Relaxed structures from a DFT study of Al on Ga's site next to interstitial Ga in Ga2O3 (C2/m); on the Ga site with 4 O at 1.84 to 1.87 Å

They can include metastable forms, forms that only their symmetry keeps from distorting, and reference structures, such as a clean host or a free molecule. Many lattices were held, and may come from another functional. Learned potentials proposed many of the starting structures, and made any amorphous part.

A supercell with the defect (1 Al, 68 Ga and 102 O atoms, charge +3), relaxed in r2SCAN:
171
Lattice="-3.3507 -4.5598 -11.2842 -1.3888 -12.1593 5.641 -10.8679 6.0797 -5.6454" pbc="T T T"
Ga -13.593 1.53 -15.32
Ga -13.533 -1.524 -15.225
O -13.043 -4.556 -13.483
O -13.045 -1.481 -13.458
O -13.022 1.703 -13.487
Ga -10.167 -3.011 -12.93
Ga -10.123 0.087 -12.935
O -9.185 -4.55 -12.669
O -9.184 -1.474 -12.661
Ga -13.406 -6.08 -12.344
Ga -13.375 -3.043 -12.324
Ga -13.399 -0.018 -12.277
O -11.513 -6.077 -11.649
O -5.39 -4.559 -11.649
O -11.51 -3.011 -11.627
O -11.509 0.108 -11.643
O -7.452 -6.083 -10.955
O -7.469 -3.03 -10.951
O -13.582 -7.598 -10.935
O -13.555 -4.562 -10.923
O -13.548 -1.477 -10.907
Ga -11.619 -10.654 -10.288
Ga -11.644 -7.568 -10.313
Ga -5.578 -6.09 -10.261
Ga -5.605 -3.027 -10.264
Ga -11.684 -4.564 -10.221
Ga -11.669 -1.532 -10.213
Ga -11.684 1.5 -10.19
O -9.676 1.679 -10.005
O -9.759 -7.579 -9.921
O -3.665 -6.081 -9.881
O -9.785 -4.534 -9.912
O -9.77 -1.471 -9.919
Ga -8.776 -6.048 -9.65
Ga -8.779 -9.101 -9.605
Ga -8.786 -3.01 -9.625
Ga -8.762 0.044 -9.642
O -11.965 -9.108 -9.189
O -12.033 -12.103 -9.054
O -5.904 -7.59 -9.067
O -12.043 -6.117 -9.075
O -5.974 -4.568 -9.137
O -12.052 -3.043 -9.072
O -5.997 -1.486 -9.126
O -12.005 0.013 -9.07
O -12.034 3.039 -9.108
O -8.266 -12.187 -7.881
O -8.226 -9.108 -7.852
O -8.265 -6.028 -7.881
O -8.339 0.037 -7.853
Ga -13.054 -9.099 -7.819
O -8.311 -3.026 -7.85
Ga -5.599 -4.616 -7.364
Ga -5.595 -1.454 -7.355
Ga -5.447 -13.673 -7.307
Ga -5.415 -10.623 -7.304
Ga -5.393 -7.588 -7.304
Ga -11.525 -6.16 -7.312
Ga -11.58 -3.072 -7.299
Ga -11.565 -0.005 -7.276
Ga -11.587 3.036 -7.303
O -4.675 -3.035 -7.126
O -10.561 1.531 -7.054
O -4.452 -12.155 -6.981
O -10.523 -10.544 -7.006
O -4.415 -9.106 -6.988
O -10.519 -7.672 -7.006
O -4.426 -6.02 -7.039
O -10.588 -4.601 -7.022
O -10.592 -1.539 -7.018
O -10.571 4.548 -7.045
Ga -8.594 -10.678 -6.781
Ga -8.585 -7.54 -6.778
Ga -8.667 -13.685 -6.701
Ga -8.698 -4.541 -6.684
Ga -8.701 -1.514 -6.694
Ga -8.68 1.486 -6.575
Ga -3.018 -3.047 -6.445
O -6.78 -13.663 -5.999
O -6.771 -10.596 -5.988
O -12.677 -9.112 -6.004
Al -10.841 -9.107 -5.994
O -6.759 -7.62 -5.997
O -12.905 -6.181 -6.013
O -6.819 -4.581 -5.987
O -6.833 -1.496 -5.992
O -6.763 1.493 -5.962
O -8.833 -12.129 -5.322
O -9.008 -9.113 -5.34
O -8.832 -6.1 -5.304
O -2.746 -4.528 -5.271
O -8.856 -3.047 -5.291
O -2.744 -1.559 -5.288
O -8.861 0.001 -5.267
O -8.835 3.055 -5.216
Ga -6.976 -12.135 -4.611
Ga -6.856 -9.117 -4.618
Ga -13.081 -7.587 -4.564
Ga -6.971 -6.091 -4.588
Ga -6.976 -3.039 -4.606
Ga -6.955 0.012 -4.573
Ga -6.944 3.053 -4.547
O -11.069 -7.767 -4.366
O -5.026 -3.045 -4.354
O -5.093 -15.184 -4.257
O -5.054 -6.113 -4.279
O -11.163 -4.609 -4.28
O -11.174 -1.537 -4.26
O -5.037 0.006 -4.287
O -11.17 1.522 -4.26
O -5.069 -12.13 -4.221
O -4.993 -9.122 -4.241
Ga -4.104 -13.659 -4.063
Ga -4.001 -10.645 -3.965
Ga -4.01 -7.598 -3.951
Ga -10.165 -6.13 -4.004
Ga -10.187 -3.066 -3.985
Ga -10.195 -0.011 -3.961
Ga -4.115 -4.584 -3.923
Ga -4.098 -1.512 -3.927
Ga -9.899 -9.124 -3.688
O -7.367 -7.649 -3.451
O -7.367 -10.594 -3.444
O -7.295 -4.566 -3.448
O -7.288 -1.524 -3.443
O -7.308 1.531 -3.414
O -3.544 -13.832 -2.22
O -3.544 -10.672 -2.188
O -3.532 -7.601 -2.19
O -9.734 -6.126 -2.217
O -3.56 -4.567 -2.194
O -9.702 -3.042 -2.216
O -3.549 -1.533 -2.2
O -3.56 1.514 -2.209
O -9.576 -9.119 -1.981
Ga -6.841 -10.642 -1.657
Ga -6.841 -7.618 -1.668
Ga -6.816 -4.567 -1.678
Ga -6.825 -1.514 -1.669
O -5.828 -12.193 -1.425
O -5.826 -9.132 -1.389
O -5.83 -6.101 -1.406
O -11.965 -4.557 -1.366
O -5.827 -3.041 -1.406
Ga -10.05 -4.562 -1.082
Ga -3.93 -0.001 -1.054
Ga -3.931 -12.136 -1.013
Ga -3.916 -9.122 -1.046
Ga -3.924 -6.088 -1.024
Ga -3.934 -3.049 -1.023
Ga -10.079 -7.569 -0.941
O -8.165 -4.567 -0.395
O -2.039 -3.041 -0.351
O -2.038 -9.154 -0.344
O -8.15 -7.579 -0.327
O -2.033 -6.077 -0.338
O -4.08 -7.614 0.346
O -4.087 -10.677 0.362
O -10.239 -6.065 0.371
O -4.095 -4.56 0.361
Ga -2.196 -10.632 1.05
Ga -2.204 -7.602 1.057
Ga -2.213 -4.562 1.061
O -6.424 -9.115 1.369
O -6.39 -6.072 1.369
Ga -5.416 -7.603 1.638
Ga -5.435 -10.634 1.668
O -2.529 -12.176 2.198
O -2.559 -9.13 2.205
O -2.558 -6.082 2.218
Ga -2.09 -12.156 3.986
